Relaxed crystal structures

ScTiAs2 (R-3m), relaxed in r2SCAN:
{"group": "R-3m", "cell": {"a": 3.748, "c": 18.531}, "sites": [["Sc", "3a", 0, 0, 0], ["Ti", "3b", 0, 0, 0.5], ["As", "6c", 0, 0, 0.2458]]}
